Relaxed structures: P-3m1 SnS2(0001) on R-3 BaSnF6(11-20)

8 cells of SnS2(0001) on 3 of BaSnF6(11-20), with [11-20] along [0001]; the film is strained by −0.1% and −0.1% in the plane and +0.3% along its normal. The learned potential PET-MAD placed the film on the substrate, for up to three pairs of terminations. DFT then relaxed up to 6 Å on each side of the interface, with the rest of the substrate held and the rest of the film rigid, and the same atoms of each slab alone.

The interface (15 Ba, 90 F, 64 S and 47 Sn atoms), relaxed in r2SCAN+rVV10:
216
Lattice="3.6585 6.3382 0 -10.9806 6.3382 0 0 0 56" pbc="T T F"
F 0.851 2.129 7.539
F -5.25 8.467 7.539
F -0.37 8.467 7.539
F -6.449 3.863 7.847
F -1.569 3.863 7.847
F -7.67 10.201 7.847
F -3.837 4.99 8.526
F 1.042 4.99 8.526
F -5.059 11.329 8.526
Sn -3.077 3.184 8.889
Sn 1.802 3.184 8.889
Sn -4.299 9.522 8.889
Ba -6.084 6.325 9.111
Ba -1.204 6.325 9.111
Ba -7.305 12.664 9.111
F -2.262 1.412 9.327
F -8.363 7.75 9.327
F -3.484 7.75 9.327
F -4.569 2.666 10.098
F 0.311 2.666 10.098
F -5.79 9.004 10.098
F -2.153 4.037 10.449
F -8.254 10.375 10.449
F -3.374 10.375 10.449
F -9.478 5.479 11.209
F -4.598 5.479 11.209
F 0.281 5.479 11.209
F -0.87 0.502 11.63
F -6.971 6.84 11.63
F -2.091 6.84 11.63
F -9.217 8.132 12.28
F -4.337 8.132 12.28
F 0.543 8.132 12.28
Ba -0.621 3.169 12.646
Ba -6.721 9.507 12.646
Ba -1.842 9.507 12.646
Sn -8.54 6.334 12.726
Sn -3.66 6.334 12.726
Sn 1.22 6.334 12.726
F -2.982 4.525 13.126
F 1.898 4.525 13.126
F -4.203 10.863 13.126
F -5.235 5.825 13.798
F -0.356 5.825 13.798
F -6.456 12.163 13.798
F -1.488 0.873 14.213
F -7.589 7.211 14.213
F -2.71 7.211 14.213
F 0.878 2.297 14.869
F -5.223 8.635 14.869
F -0.343 8.635 14.869
F -6.356 3.682 15.284
F -1.476 3.682 15.284
F -7.577 10.02 15.284
F -8.609 4.983 15.956
F -3.729 4.983 15.956
F 1.15 4.983 15.956
Ba 0 0 16.371
Sn -3.05 3.169 16.371
Sn 1.829 3.169 16.371
Ba -6.101 6.338 16.371
Ba -1.221 6.338 16.371
Sn -4.272 9.507 16.371
F -8.472 7.694 16.786
F -3.593 7.694 16.786
F 1.287 7.694 16.786
F 0.255 2.656 17.458
F -5.846 8.994 17.458
F -0.966 8.994 17.458
F -6.979 4.042 17.873
F -2.099 4.042 17.873
F -8.2 10.38 17.873
F -4.613 5.466 18.529
F 0.267 5.466 18.529
F -5.834 11.804 18.529
F -0.866 0.513 18.944
F -6.967 6.851 18.944
F -2.087 6.851 18.944
F -3.119 1.814 19.616
F -9.22 8.152 19.616
F -4.34 8.152 19.616
Sn -8.541 6.344 20.012
Sn -3.664 6.344 20.013
Sn 1.218 6.346 20.014
Ba -5.486 3.171 20.063
Ba -0.6 3.174 20.063
Ba -6.705 9.512 20.066
F -2.985 4.546 20.449
F 1.895 4.547 20.446
F -7.865 4.547 20.453
F -10.101 5.849 21.117
F -5.236 5.842 21.104
F -0.347 5.839 21.109
F -1.491 0.86 21.527
F -7.608 7.192 21.535
F -2.723 7.192 21.531
F -3.934 2.281 22.21
F -5.179 8.627 22.235
F 0.93 2.34 22.277
F -1.521 3.689 22.608
F -7.613 10.038 22.599
F -2.764 9.99 22.614
F -3.863 4.921 23.337
F 1.059 4.973 23.386
F -5.041 11.273 23.412
Ba 0.013 0.068 23.638
Ba -6.145 6.327 23.633
Ba -1.251 6.342 23.621
Sn -3.043 3.156 23.758
Sn -9.101 9.543 23.805
Sn -4.272 9.469 23.794
F -2.251 1.39 24.2
F -8.385 7.725 24.2
F -3.544 7.662 24.199
F -5.83 8.823 24.787
F -0.917 8.806 24.757
F 0.373 2.588 24.886
F -2.144 4.222 25.137
F -8.119 10.625 25.12
F -6.96 4.128 25.172
S -4.896 2.917 27.702
S -1.244 2.887 27.687
S -10.378 6.079 27.666
S -6.708 6.099 27.692
S -3.069 6.091 27.691
S 0.58 6.071 27.664
S -8.559 9.215 27.692
S -4.878 9.247 27.705
Sn -1.24 0.798 29.142
Sn -3.066 3.961 29.149
Sn 0.586 3.951 29.134
Sn -6.728 10.297 29.131
Sn -6.72 3.97 29.155
Sn -8.556 7.142 29.164
Sn -4.892 7.148 29.18
Sn -1.239 7.142 29.16
S -3.067 1.844 30.622
S 0.583 1.848 30.622
S -8.565 5.03 30.609
S -4.895 5.03 30.626
S -1.236 5.021 30.608
S 2.417 5.022 30.59
S -6.731 8.206 30.632
S -3.063 8.199 30.638
S -4.903 2.915 33.661
S -1.244 2.915 33.661
S -10.394 6.084 33.661
S -6.734 6.084 33.661
S -3.074 6.084 33.661
S 0.586 6.084 33.661
S -8.564 9.253 33.661
S -4.905 9.253 33.661
Sn -1.243 0.802 35.127
Sn -6.734 3.972 35.127
Sn -3.074 3.972 35.127
Sn 0.586 3.972 35.127
Sn -8.564 7.141 35.127
Sn -4.904 7.141 35.127
Sn -1.244 7.141 35.127
Sn -6.735 10.31 35.127
S -3.073 1.859 36.593
S 0.587 1.859 36.593
S -8.564 5.028 36.593
S -4.904 5.028 36.593
S -1.244 5.028 36.593
S 2.416 5.028 36.593
S -6.734 8.197 36.593
S -3.075 8.197 36.593
S -4.903 2.915 39.608
S -1.244 2.915 39.608
S -10.394 6.084 39.608
S -6.734 6.084 39.608
S -3.074 6.084 39.608
S 0.586 6.084 39.608
S -8.564 9.253 39.608
S -4.905 9.253 39.608
Sn -1.243 0.802 41.074
Sn -6.734 3.972 41.074
Sn -3.074 3.972 41.074
Sn 0.586 3.972 41.074
Sn -8.564 7.141 41.074
Sn -4.904 7.141 41.074
Sn -1.244 7.141 41.074
Sn -6.735 10.31 41.074
S -3.073 1.859 42.54
S 0.587 1.859 42.54
S -8.564 5.028 42.54
S -4.904 5.028 42.54
S -1.244 5.028 42.54
S 2.416 5.028 42.54
S -6.734 8.197 42.54
S -3.075 8.197 42.54
S -4.903 2.919 45.545
S -1.243 2.919 45.545
S -10.393 6.088 45.545
S -6.733 6.088 45.545
S -3.074 6.088 45.545
S 0.586 6.088 45.545
S -8.564 9.257 45.545
S -4.904 9.257 45.545
Sn -1.24 0.806 47.01
Sn -6.731 3.975 47.01
Sn -3.071 3.975 47.01
Sn 0.589 3.975 47.01
Sn -8.561 7.144 47.01
Sn -4.901 7.144 47.01
Sn -1.242 7.144 47.01
Sn -6.732 10.313 47.01
S -3.071 1.862 48.477
S 0.589 1.862 48.477
S -8.561 5.031 48.477
S -4.901 5.031 48.477
S -1.241 5.031 48.477
S 2.418 5.031 48.477
S -6.732 8.2 48.477
S -3.072 8.2 48.477

The strained slab of P-3m1 SnS2(0001) alone (64 S and 32 Sn atoms), relaxed in r2SCAN+rVV10:
96
Lattice="3.6585 6.3382 0 -10.9806 6.3382 0 0 0 34.56" pbc="T T F"
S -4.908 2.922 6.905
S -1.249 2.922 6.905
S -10.398 6.09 6.905
S -6.737 6.091 6.905
S -3.079 6.093 6.906
S 0.581 6.091 6.904
S -8.569 9.26 6.905
S -4.911 9.259 6.906
Sn -1.246 0.811 8.37
Sn -6.737 3.98 8.371
Sn -3.077 3.98 8.37
Sn 0.583 3.981 8.37
Sn -8.566 7.149 8.37
Sn -4.907 7.149 8.371
Sn -1.246 7.149 8.37
Sn -6.739 10.317 8.371
S -3.076 1.865 9.837
S 0.584 1.864 9.837
S -8.569 5.034 9.835
S -4.908 5.034 9.836
S -1.248 5.035 9.835
S 2.411 5.035 9.837
S -6.738 8.203 9.838
S -3.077 8.204 9.836
S -4.908 2.923 12.841
S -1.248 2.923 12.841
S -10.398 6.092 12.841
S -6.738 6.092 12.841
S -3.078 6.092 12.841
S 0.581 6.092 12.841
S -8.569 9.261 12.841
S -4.909 9.261 12.841
Sn -1.247 0.81 14.306
Sn -6.738 3.979 14.306
Sn -3.078 3.979 14.306
Sn 0.582 3.979 14.306
Sn -8.568 7.148 14.306
Sn -4.908 7.148 14.306
Sn -1.249 7.148 14.306
Sn -6.739 10.317 14.306
S -3.078 1.866 15.772
S 0.582 1.866 15.772
S -8.568 5.035 15.772
S -4.908 5.035 15.772
S -1.248 5.035 15.772
S 2.412 5.035 15.772
S -6.739 8.204 15.772
S -3.079 8.204 15.772
S -4.908 2.923 18.787
S -1.248 2.923 18.787
S -10.398 6.092 18.787
S -6.738 6.092 18.787
S -3.078 6.092 18.787
S 0.581 6.092 18.787
S -8.569 9.261 18.787
S -4.909 9.261 18.787
Sn -1.247 0.81 20.253
Sn -6.738 3.979 20.253
Sn -3.078 3.979 20.253
Sn 0.582 3.979 20.253
Sn -8.568 7.148 20.253
Sn -4.908 7.148 20.253
Sn -1.249 7.148 20.253
Sn -6.739 10.317 20.253
S -3.078 1.866 21.719
S 0.582 1.866 21.719
S -8.568 5.035 21.719
S -4.908 5.035 21.719
S -1.248 5.035 21.719
S 2.412 5.035 21.719
S -6.739 8.204 21.719
S -3.079 8.204 21.719
S -4.907 2.926 24.725
S -1.247 2.926 24.725
S -10.397 6.095 24.725
S -6.738 6.095 24.725
S -3.078 6.095 24.725
S 0.582 6.095 24.725
S -8.568 9.264 24.725
S -4.908 9.264 24.725
Sn -1.245 0.814 26.19
Sn -6.735 3.983 26.19
Sn -3.075 3.983 26.19
Sn 0.585 3.983 26.19
Sn -8.565 7.152 26.19
Sn -4.906 7.152 26.19
Sn -1.246 7.152 26.19
Sn -6.736 10.321 26.19
S -3.075 1.869 27.656
S 0.585 1.869 27.656
S -8.565 5.038 27.656
S -4.905 5.038 27.656
S -1.246 5.038 27.656
S 2.414 5.038 27.656
S -6.736 8.207 27.656
S -3.076 8.207 27.656
